Relaxed structures: amorphous As20Se60Te20

A learned potential made each cell by melting and quenching, and DFT then relaxed it at 0 K.

A cell of the glass, with its volume free (As20Se60Te20), relaxed in r2SCAN+rVV10:
100
Lattice="14.5569 0 0 0 14.5569 0 0 0 14.5569" pbc="T T T"
Te 8.438 10.691 0.147
As 2.853 4.844 0.326
Te 10.698 1.443 0.43
Te 4.235 1.126 0.683
Se 8.131 5.511 0.788
Se 0.374 0.699 0.882
Se 3.009 9.653 1.146
As 2.269 11.949 1.226
As 14.233 5.477 1.305
Se 2.059 2.092 1.684
Se 14.46 11.498 1.7
Te 5.973 6.408 1.79
Se 11.14 7.37 1.79
As 14.456 9.151 2.087
Se 1.83 6.094 2.175
As 6.819 2.801 2.507
Se 12.085 9.287 2.69
Se 8.473 10.894 2.734
Te 11.479 13.9 2.666
Se 5.488 0.799 2.861
Te 8.805 13.574 2.906
Se 14.175 3.801 3.099
Se 5.044 4.323 3.084
Te 11.687 3.264 3.222
Se 5.311 11.747 3.211
Se 3.171 12.66 3.404
Te 10.709 5.777 3.87
Se 8.654 8.219 4.229
Se 0.113 13.844 4.23
Se 8.184 2.684 4.488
Se 5.207 10 4.859
Se 2.478 1.666 5.038
Se 7.049 6.607 4.973
Se 0.698 9.7 5.069
Te 12.885 12.318 5.334
As 0.049 1.414 5.398
Se 2.447 8.191 5.441
Se 8.762 13.599 5.486
Se 1.457 6.09 5.674
As 6.4 14.048 5.921
As 6.451 3.249 6.118
Te 8.654 9.944 6.156
Te 11.919 6.8 6.686
Te 4.028 11.307 6.702
Se 11.083 10.016 6.779
Se 11.967 0.567 6.949
As 7.984 6.685 7.205
Te 14.413 10.972 7.203
Te 2.863 0.949 7.55
Se 6.608 1.3 7.536
Te 10.686 2.638 7.548
Te 13.005 4.415 7.51
Se 0.199 0.745 7.713
Se 6.048 12.467 7.733
Se 7.608 4.375 7.895
Se 5.944 7.766 7.853
Se 3.048 3.448 8.182
Te 1.119 5.968 8.236
Se 0.422 8.296 8.881
Se 9.463 12.423 8.947
Te 12.08 8.251 9.222
Te 11.812 13.185 9.544
Se 9.509 7.487 9.814
As 3.282 9.97 9.816
Se 2.941 12.375 9.873
Se 3.937 6.929 10.032
Se 8.103 14.092 9.952
Se 10.561 2.793 10.245
As 6.159 7.912 10.247
As 1.891 2.988 10.286
Se 2.731 0.773 10.483
Se 5.606 10.261 10.472
As 0.637 12.857 10.555
Se 12.744 3.068 10.943
Se 12.8 6.27 10.858
Se 14.193 10.693 11.147
Te 5.558 2.68 11.217
As 11.821 11.284 11.372
Se 7.092 4.649 11.683
Se 13.324 0.851 11.791
Se 6.977 13.163 11.802
Se 3.387 3.884 11.914
As 2.48 7.167 11.94
Se 9.476 7.566 12.142
Se 2.503 9.622 12.152
As 10.392 14.438 12.804
As 11.611 6.553 12.854
Se 0.867 13.202 12.922
As 0.873 1.037 13.022
Se 10.025 3.548 13.444
Se 11.526 12.431 13.547
Se 12.219 8.795 13.561
Se 8.118 14.238 13.638
As 7.669 3.649 13.795
Se 0.714 4.596 13.785
Se 3.969 6.8 13.779
As 4.545 10.146 13.882
Se 4.876 12.368 14.008
Se 14.386 8.337 14.315
Se 6.814 8.878 14.327

A cell of the glass, with its volume free (As20Se60Te20), relaxed in r2SCAN+rVV10:
100
Lattice="14.4984 0 0 0 14.4984 0 0 0 14.4984" pbc="T T T"
Se 13.61 13.523 0.035
As 1.201 0.413 0.093
Se 3.747 7.996 0.172
Se 12.547 2.373 0.347
Te 3.022 4.61 0.632
As 10.343 10.329 0.841
Se 3.898 2.181 0.908
Se 10.107 14.475 0.93
Te 0.065 7.878 0.979
Te 6.115 8.332 1.005
As 0.481 11.691 1.075
Se 10.249 5.136 1.587
As 11.127 7.343 1.68
As 12.291 0.369 1.787
Te 5.686 12.414 1.755
Se 7.684 3.12 2.005
As 7.874 5.579 1.995
Se 12.426 10.629 2.048
Se 1.432 1.02 2.453
Se 9.315 8.796 2.473
Se 14.396 4.919 2.83
Se 4.937 5.319 2.846
Se 4.265 10.432 2.823
Se 7.879 12.066 2.751
Se 0.919 8.76 3.279
As 2.554 13.413 3.271
Se 4.844 14.162 3.542
As 5.828 3.298 3.648
Se 2.692 7.219 3.691
Te 11.193 12.441 3.719
Se 9.175 1.407 4.218
Te 12.629 4.164 4.496
As 1.145 5.668 4.806
Se 6.892 8.556 4.828
Se 13.583 0.943 4.898
Se 11.293 6.294 4.912
As 5.608 10.604 4.858
Te 13.972 12.86 4.935
Se 2.513 3.667 4.999
Se 9.252 3.501 5.243
Se 7.079 4.567 5.306
Se 2.067 13.347 5.584
Te 9.053 9.688 5.655
Te 10.06 14.19 5.971
Se 4.073 0.793 6.261
Te 0.443 9.927 6.365
Se 3.975 9.828 6.515
As 4.57 7.484 6.579
Se 12.088 1.111 6.713
Se 6.237 1.622 6.673
Se 12.424 9.397 6.677
Se 7.155 12.819 6.809
Se 12.341 7.077 6.896
Te 2.175 2.565 7.35
Se 2.651 6.867 7.92
Te 8.213 10.777 8.025
Se 14.295 3.764 8.102
As 8.841 5.662 8.211
As 6.864 0.12 8.441
Se 6.199 7.791 8.447
As 14.034 13.169 8.383
Se 3.689 4.843 8.548
Se 0.778 11.069 8.625
Se 11.747 12.408 8.625
Se 8.988 1.375 8.735
Se 10.871 4.394 8.676
Se 7.436 4.145 9.527
Te 3.74 13.045 9.528
As 11.629 6.373 9.836
Se 9.427 7.417 9.764
Se 4.714 2.149 9.902
Te 5.703 5.926 10.154
Te 11.916 10.499 10.333
Te 1.971 0.628 10.389
Se 0.069 3.281 10.353
Se 8.672 13.136 10.537
Se 14.349 13.708 10.71
As 5.236 10.626 10.757
Se 0.767 7.057 10.936
As 8.713 1.031 11.133
Se 3.063 9.714 11.091
As 1.697 4.886 11.429
Te 5.197 14.185 11.639
Se 10.986 1.266 11.845
Se 4.514 3.452 11.822
Se 6.287 8.746 11.98
Se 11.881 5.511 12.094
As 4.08 7.823 12.216
Te 13.23 7.64 12.507
Se 11.418 11.734 12.484
Te 8.748 11.759 12.639
Se 5.589 11.881 12.785
Se 0.861 4.275 13.565
Se 7.035 0.414 13.993
As 10.306 2.002 14.049
Te 6.077 2.739 14.036
Se 10.668 8.325 13.97
Se 0.767 9.913 14.014
Se 7.25 6.354 14.3
Se 2.403 12.849 14.397

A cell of the glass, with its volume free (As20Se60Te20), relaxed in r2SCAN+rVV10:
100
Lattice="14.5987 0 0 0 14.5987 0 0 0 14.5987" pbc="T T T"
Se 3.779 4.559 0.147
Se 5.346 9.936 0.142
Te 7.787 14.197 0.114
Se 0.035 14.438 0.1
Se 7.213 3.689 0.644
Se 10.368 11.668 0.838
Se 9.882 7.032 0.948
Te 1.557 9.178 0.895
As 12.186 9.97 0.882
Te 11.046 14.168 1.202
Te 13.532 4.53 1.322
As 2.017 0.334 1.393
As 8.161 8.608 1.482
Se 1.327 6.765 1.645
Se 2.957 12.739 1.627
Se 3.875 9.53 1.943
Se 12.092 2.529 2.109
As 13.479 13.953 2.184
Se 13.669 11.603 2.516
Se 5.666 0.799 2.782
Se 7.401 12.25 3.2
Se 9.67 4.892 3.596
Se 7.641 7.489 3.612
Se 2.01 12.443 3.779
Te 11.734 7.358 3.911
Se 5.123 2.762 3.963
Se 8.937 0.931 4.123
As 0.914 6.823 4.078
As 11.167 3.2 4.273
Se 13.959 8.641 4.314
Te 10.105 9.628 4.329
As 0.049 2.749 4.399
As 5.933 9.065 4.377
As 3.021 1.716 4.533
As 6.954 14.255 4.521
Te 11.618 12.01 4.695
Se 2.548 8.27 4.972
As 4.062 12.966 4.96
Se 13.11 4.472 5.112
Se 7.279 10.929 5.169
Se 13.88 0.887 5.758
Se 1.931 3.49 5.774
Te 7.931 4.85 5.897
As 10.029 0.445 6.249
Te 4.137 6.389 6.251
Se 3.521 0.262 6.377
Se 9.684 12.702 6.529
Se 3.856 11.251 6.632
Se 5.753 8.321 6.655
Te 14.516 11.989 6.722
Te 11.288 6.587 7.095
Se 9.946 4.278 7.279
Se 9.497 8.18 7.337
Se 8.105 1.261 7.482
Se 13.257 9.939 7.615
Se 5.101 2.926 7.681
As 13.971 2.05 7.884
Se 6.085 5.069 7.964
Se 2.116 11.936 8.043
Te 0.502 7.229 8.464
Se 6.095 13.329 8.495
Se 12.256 0.636 8.88
Se 1.254 0.865 8.865
Se 8.648 10.78 9.235
Se 1.449 5.071 9.405
As 7.941 14.52 9.485
Se 4.728 2.045 9.825
Se 4.045 8.162 9.832
As 12.888 10.668 9.874
Se 10.774 12.001 9.859
Te 8.894 6.752 10.1
Te 5.17 11.802 10.327
Se 12.294 5.162 10.393
Se 11.77 8.593 10.352
As 13.669 7.151 10.723
Se 6.841 1.683 10.762
Se 1.063 10.163 10.866
Se 0.589 1.495 11.006
Te 7.87 9.209 10.963
Te 3.353 5.831 11.068
As 13.021 0.356 11.153
Te 3.143 13.449 11.231
As 3.22 9.372 11.687
Se 6.277 5.281 12.002
As 13.473 4.021 12.173
Se 12.002 2.135 12.442
Se 8.575 5.764 12.473
Te 10.579 11.835 12.641
Se 8.115 12.768 12.62
Te 0.759 11.905 12.741
Se 2.396 7.384 12.852
Se 2.19 4.157 13.072
Se 13.338 10.186 13.383
Se 4.569 13.814 13.388
As 5.553 3.477 13.533
Se 12.319 5.327 13.869
Se 10.542 8.615 13.933
Te 8.861 2.128 14.127
Se 3.576 1.106 14.288
Se 6.486 7.909 14.477

A cell of the glass, with its volume free (As20Se60Te20), relaxed in r2SCAN+rVV10:
100
Lattice="14.5909 0 0 0 14.5909 0 0 0 14.5909" pbc="T T T"
Se 7.001 9.823 0.089
Te 3.497 10.988 0.319
Se 13.958 11.225 0.266
Te 6.619 3.15 0.4
Se 4.25 3.785 0.587
As 8.823 8.276 0.825
Se 11.07 13.807 0.951
Te 4.561 0.427 1.1
Se 10.762 5.93 1.323
As 14.348 6.128 1.279
Te 0.561 0.747 1.386
Te 5.584 12.484 1.365
Se 1.288 7.984 1.57
Se 10.406 2.302 1.708
Se 9.431 12.451 1.946
Te 5.822 7.78 2.187
Se 12.461 7.189 2.361
Se 2.724 0.752 2.826
As 10.904 10.83 2.949
As 10.241 4.281 3.035
Se 7.802 4.569 3.011
Se 0.789 4.784 3.082
Se 9.308 9.002 3.08
Se 0.915 11.473 3.334
Te 14.08 0.554 3.946
Se 13.569 12.597 3.942
Te 13.278 4.01 4.221
Se 4.579 4.947 4.198
Te 5.35 9.307 4.338
Se 5.151 2.675 4.476
Te 10.834 1.125 4.607
Se 7.22 11.023 4.627
Se 8.22 0.995 4.834
Se 2.736 7.492 4.889
Se 4.998 13.784 4.983
As 7.442 3.238 5.104
Se 10.443 11.388 5.26
Se 1.934 10.936 5.394
Se 12.817 6.298 5.465
Te 9.638 6.7 5.885
As 0.906 8.791 5.863
As 2.911 5.315 5.954
As 5.809 12.062 6.333
Te 12.098 9.858 6.441
Se 7.134 6.777 6.473
Te 3.717 0.909 6.821
Te 12.258 0.346 6.929
Se 9.972 4.4 7.14
As 0.588 3.008 7.158
Se 13.509 11.641 7.588
Se 7.702 12.982 7.58
Se 12.939 5.896 7.779
Se 4.056 5.884 8.021
Se 2.503 13.542 8.009
As 3.902 8.319 8.13
As 7.833 4.267 8.207
Se 0.55 5.235 8.15
Se 1.542 8.816 8.179
Se 13.104 2.32 8.276
Se 2.52 2.708 8.509
As 7.013 7.788 8.694
Se 8.827 9.362 8.678
Se 12.111 12.215 9.391
Te 8.868 2.135 9.486
Se 5.419 11.016 9.46
As 7.781 11.475 9.456
Se 12.917 8.754 9.752
Se 8.013 5.936 9.939
Se 5.082 0.656 10.021
As 3.227 13.729 10.273
Se 3.685 8.068 10.536
Se 10.854 3.03 10.784
Se 14.391 7.419 10.943
As 12.821 10.723 11.159
Se 1.528 0.656 11.33
Se 0.599 11.196 11.326
Se 2.836 4.383 11.493
As 5.327 9.653 11.474
Se 10.806 6.322 11.686
Se 9.88 13.753 11.862
Se 10.049 8.571 12.105
Se 13.662 4.189 12.167
Se 6.819 2.546 12.35
As 5.332 0.717 12.384
Se 3.942 11.431 12.447
Se 5.988 6.226 12.572
As 12.969 6.432 12.707
Se 7.856 10.96 12.723
Se 13.157 14.075 12.756
Te 2.869 2.156 12.955
Se 7.941 13.329 13.108
Se 2.114 5.764 13.214
As 0.509 12.723 13.275
Te 10.116 2.786 13.377
As 11.378 12.619 13.459
Te 4.121 7.402 13.854
Te 0.699 9.205 13.952
Se 7.487 5.553 14.221
Te 12.671 3.124 14.332
Se 10.767 9.121 14.264

A cell of the glass, with its volume free (As20Se60Te20), relaxed in r2SCAN+rVV10:
100
Lattice="14.53 0 0 0 14.53 0 0 0 14.53" pbc="T T T"
As 6.652 1.349 0.051
As 12.338 11.213 0.111
Te 4.166 4.13 0.184
Se 1.606 6.951 0.307
Te 11.093 6.473 0.505
Se 4.22 9.677 0.548
Te 9.235 3.912 0.621
Se 10.21 10.177 0.61
Se 5.97 13.674 0.721
Te 2.012 13.823 0.72
As 9.273 12.378 0.98
Se 12.958 8.346 1.086
Se 5.134 2.347 1.674
Se 11.766 2.826 1.663
Te 1.2 11.268 1.713
As 12.767 5.021 1.905
Se 7.766 8.776 2.143
Se 13.334 11.869 2.237
Te 5.268 8.224 2.418
Se 0.167 0.496 2.461
Se 8.348 0.528 3.113
Se 8.248 4.68 3.276
As 10.605 14.311 3.735
Se 6.456 11.866 3.832
As 1.96 0.756 3.912
Se 3.398 5.251 3.883
Se 10.177 10.825 3.952
Se 9.812 6.197 4.111
Se 11.913 5.173 4.225
Se 2.481 8.463 4.179
Te 0.262 7.109 4.305
As 7.884 10.001 4.255
Se 13.318 9.159 4.499
Se 4.784 3.581 4.77
Te 7.829 2.189 4.945
Se 1.16 2.859 4.964
Se 10.943 1.397 5.439
Se 10.152 12.645 5.428
Se 5.85 7.433 5.529
Se 1.431 13.578 5.567
As 3.488 6.875 5.701
Te 4.882 10.929 5.759
Te 13.154 0.098 6.157
Te 4.056 13.564 6.295
Se 14.192 2.313 6.752
Te 3.515 2.466 6.804
Se 6.492 5.556 6.901
Te 13.355 10.055 6.881
Te 7.006 0.278 6.973
Se 9.904 3.923 7.201
Se 13.684 5.805 7.532
Se 11.061 9.229 7.705
As 9.974 6.217 7.866
Te 0.889 7.682 8.115
Se 8.199 10.852 8.139
Se 5.751 2.134 8.196
Se 3.335 9.661 8.178
Se 1.724 11.364 8.289
Se 7.652 6.586 8.682
Te 9.945 0.489 8.841
Se 1.783 0.329 8.88
As 3.32 13.028 8.939
Se 2.511 5.863 9.054
As 10.406 11.104 9.071
As 10.269 3.061 9.441
Se 12.665 2.817 9.484
Se 6.994 12.092 9.73
As 13.19 5.18 9.796
Se 10.885 5.973 10.125
As 4.163 7.217 10.138
Se 1.637 3.154 10.531
Se 14.131 9.569 10.575
Te 5.471 10.318 10.787
Se 13.261 11.753 10.903
Se 7.209 0.819 11.185
Se 10.552 14.289 11.214
As 1.945 0.885 11.254
Se 4.693 5.122 11.273
Se 10.287 10.286 11.334
Te 8.842 8.196 11.537
Se 14.142 0.418 11.684
Se 2.865 8.535 11.789
Se 2.138 12.087 11.765
Te 7.156 5.113 11.895
Se 13.238 7.997 12.095
Se 5.498 1.811 12.511
Se 9.855 3.209 12.614
As 1.234 4.383 12.626
Se 6.861 9.288 12.709
As 0.03 12.749 12.728
As 9.097 0.914 12.755
Se 13.368 4.118 12.968
Se 3.746 12.798 13.373
As 3.727 7.627 13.847
As 0.138 8.679 13.942
Se 7.409 12.315 13.984
Te 13.185 1.876 14.132
Se 1.831 2.816 14.334
Se 11.149 13.39 14.332
Se 6.997 5.414 14.439

A cell of the glass, with its volume free (As20Se60Te20), relaxed in r2SCAN+rVV10:
100
Lattice="14.578 0 0 0 14.578 0 0 0 14.578" pbc="T T T"
Se 11.917 3.208 0.139
Se 2.476 8.284 0.205
Se 11.123 13.859 0.396
As 0.83 9.879 0.908
Te 4.738 1.867 1.031
Se 4.675 4.419 0.952
Se 0.91 13.907 1.009
Se 13.926 7.965 1.137
As 7.001 11.472 1.301
Te 12.453 11.924 1.396
Se 9.571 7.052 1.551
Se 9.063 4.784 1.667
Se 12.506 2.068 2.149
Se 5.172 12.407 2.542
Se 8.713 12.776 2.5
Se 6.662 1.629 2.604
Se 0.185 4.67 2.701
Se 3.434 4.939 2.973
Te 10.344 10.954 3.034
As 2.162 13.432 3.049
As 0.325 7.052 3.18
Se 1.637 10.214 3.16
Te 5.139 7.225 3.296
As 12.485 4.181 3.357
Se 6.855 9.324 3.797
Se 2.884 1.047 4.032
Se 11.308 0.135 4.172
Se 12.733 7.44 4.184
As 14.183 11.076 4.231
Se 0.125 13.455 4.306
As 5.262 10.931 4.477
Te 5.4 3.095 4.708
As 7.942 4.886 5.043
Se 9.192 6.968 4.99
Te 8.791 0.971 5.193
Se 9.844 3.346 5.199
Se 12.794 3.425 5.659
Se 6.817 12.403 5.668
Te 11.425 12.736 5.723
Se 4.477 7.474 5.784
Te 0.776 3.101 5.905
Te 2.536 5.742 5.921
Te 3.689 14.208 6.019
Se 13.176 6.918 6.446
Se 0.436 10.281 6.366
Se 6.649 1.856 6.58
Se 3.833 3.702 6.793
Se 9.513 10.118 6.846
As 7.77 7.564 6.889
As 12.902 9.263 6.989
Se 7.397 5.194 7.397
Se 1.687 13.943 7.539
As 7.403 11.079 7.578
Te 12.41 14.173 8.006
Te 10.585 2.154 8.283
Se 0.308 2.714 8.395
Te 10.44 5.061 8.529
Se 9.453 8.354 8.458
Se 8.435 12.981 8.628
As 2.146 1.213 9.031
Se 4.113 6.878 9.042
As 6.345 14.079 9.103
As 1.907 7.856 9.29
Se 13.311 9.025 9.348
Se 2.517 10.235 9.339
Se 12.957 5.468 9.362
As 14.071 11.322 9.598
Se 11.778 12.226 9.562
Se 7.36 1.303 10.221
Te 5.615 8.465 10.382
Se 9.294 5.967 10.591
Se 11.378 1.788 10.668
Se 0.904 0.271 10.835
Se 5.492 12.463 10.771
Se 1.37 4.645 11.146
As 9.648 0.16 11.432
Se 12.736 6.278 11.544
Se 9.734 9.63 11.537
Te 5.053 3.619 11.686
Se 1.767 7.915 11.705
As 2.202 10.276 11.74
Se 4.451 1.034 11.798
Se 14.469 11.192 11.945
Te 6.723 6.643 12.064
As 7.432 12.534 12.165
Te 9.244 3.527 12.482
Se 7.705 10.165 12.595
Te 11.603 13.123 12.571
As 2.254 1.098 12.743
Se 3.098 4.552 12.945
As 14.381 5.137 12.896
Se 13.632 2.856 13.155
Se 9.042 1.083 13.534
Te 11.307 9.281 13.511
Se 2.545 13.571 13.916
Se 10.798 6.86 14.051
Se 6.236 13.068 14.198
Te 4.685 9.556 14.3
Se 7.657 4.36 14.35
Se 6.089 7.537 14.557
